Relaxed crystal structures

NaBa4Nb3O12 (R3m), relaxed in r2SCAN:
{"group": "R3m", "cell": {"a": 11.815, "c": 7.275}, "sites": [["Na", "3a", 0, 0, 0], ["Ba", "3a", 0, 0, 0.5219], ["Ba", "9b", 0.8314, 0.1686, 0.1803], ["Nb", "9b", 0.1616, 0.8384, 0.3536], ["O", "9b", 0.0969, 0.9031, 0.1649], ["O", "9b", 0.9123, 0.0877, 0.7956], ["O", "18c", 0.0046, 0.7518, 0.496]]}

LiBa4Nb3O12 (R3m), relaxed in r2SCAN:
{"group": "R3m", "cell": {"a": 11.693, "c": 7.179}, "sites": [["Li", "3a", 0, 0, 0], ["Ba", "3a", 0, 0, 0.529], ["Ba", "9b", 0.8324, 0.1676, 0.1902], ["Nb", "9b", 0.1625, 0.8375, 0.3634], ["O", "9b", 0.0937, 0.9063, 0.1806], ["O", "9b", 0.9127, 0.0873, 0.819], ["O", "18c", 0.0031, 0.7514, 0.5113]]}

LiBa4Ta3O12 (R3m), relaxed in PBEsol:
{"group": "R3m", "cell": {"a": 11.569, "c": 7.092}, "sites": [["Li", "3a", 0, 0, 0], ["Ba", "3a", 0, 0, 0.5192], ["Ba", "9b", 0.8322, 0.1678, 0.1785], ["Ta", "9b", 0.1642, 0.8358, 0.3472], ["O", "9b", 0.0911, 0.9089, 0.1734], ["O", "9b", 0.913, 0.087, 0.818], ["O", "18c", 0.0011, 0.7505, 0.5046]]}

Ba4ThTi3O12 (R3m), relaxed in PBEsol:
{"group": "R3m", "cell": {"a": 11.704, "c": 7.223}, "sites": [["Th", "3a", 0, 0, 0], ["Ba", "3a", 0, 0, 0.5092], ["Ba", "9b", 0.834, 0.166, 0.1797], ["Ti", "9b", 0.161, 0.839, 0.3588], ["O", "9b", 0.0934, 0.9066, 0.1672], ["O", "9b", 0.913, 0.087, 0.8061], ["O", "18c", 0.0071, 0.7538, 0.4891]]}

LiBa4Ta3O12 (R3m), relaxed in r2SCAN:
{"group": "R3m", "cell": {"a": 11.648, "c": 7.142}, "sites": [["Li", "3a", 0, 0, 0], ["Ba", "3a", 0, 0, 0.5206], ["Ba", "9b", 0.8325, 0.1675, 0.1814], ["Ta", "9b", 0.1639, 0.8361, 0.3521], ["O", "9b", 0.092, 0.908, 0.1771], ["O", "9b", 0.9125, 0.0875, 0.8187], ["O", "18c", 0.0021, 0.751, 0.5066]]}
